Ca2BiCl (P3m1)

Ca2BiCl was built from Ca2SbCl (P3m1; itself a randomly generated crystal) by replacing Sb by Bi.

How was it computed?
The geometry is from PBEsol (VASP, 450 eV cutoff) under symmetry constraints. Single-point runs followed with G0W0@PBEsol (VASP) and GLLB-SC (GPAW). Values from the machine-learned potential PET-MAD-S 1.6 follow a separate relaxation.

Computing times, on virtual CPUs of a shared Intel Xeon server
Method | k-points | One run
PBEsol (VASP) | 7×7×4 | not given
GLLB-SC (GPAW) | 7×7×4 | 4.2 min on 2 CPUs
HSE06@PBE (GPAW) | 4×4×2 | 84 s on 2 CPUs
G0W0@PBEsol (VASP) | 3×3×2 | not given
PET-MAD-S 1.6 | n/a | under 1 s on 1 CPU
One run is the wall time to compute the 4-atom cell from scratch, at fixed geometry with those k-points, plus any analysis of its bands, orbitals and charges, which differs between methods.

The G0W0@PBEsol gap is rough, as its k-mesh is coarse. Spin-orbit coupling is left out of the properties listed below, though the crystal holds Bi.

Where are the atoms?
The crystal is trigonal (P3m1). Its primitive cell in extended XYZ format, in Å:
4
Lattice="4.6453 0 0 -2.3226 4.0229 0 0 0 7.3187" pbc="T T T"
Cl 0 0 0.161
Ca 0 0 4.768
Ca 2.323 1.341 1.628
Bi 0 2.682 3.313

What does the calculation predict?
Band gap (eV): PBEsol gives 0.94, G0W0@PBEsol gives 1.48, GLLB-SC gives 2.39
Formation energy (eV/atom): PBEsol gives −1.380, PET-MAD-S 1.6 gives −1.578
Volume per atom (Å³): PBEsol gives 34.19, PET-MAD-S 1.6 gives 34.97
Bulk modulus (GPa): PBEsol gives 28, PET-MAD-S 1.6 gives 25
Harmonic-mean electron mass (m_e): PBEsol gives 0.233, GLLB-SC gives 0.307
Shear modulus (GPa): PBEsol gives 9, PET-MAD-S 1.6 gives 5
Debye temperature from elasticity (K): PBEsol gives 153, PET-MAD-S 1.6 gives 116
Highest TO phonon at Γ (cm⁻¹): PBEsol gives 234, PET-MAD-S 1.6 gives 233

In PBEsol the gap is nearly direct; the valence edge is mainly Bi p and Ca d; the conduction edge is mainly Bi s, Ca s and Cl s.

What is known of its stability?
At 0 K, PBEsol finds no imaginary vibration at the zone centre.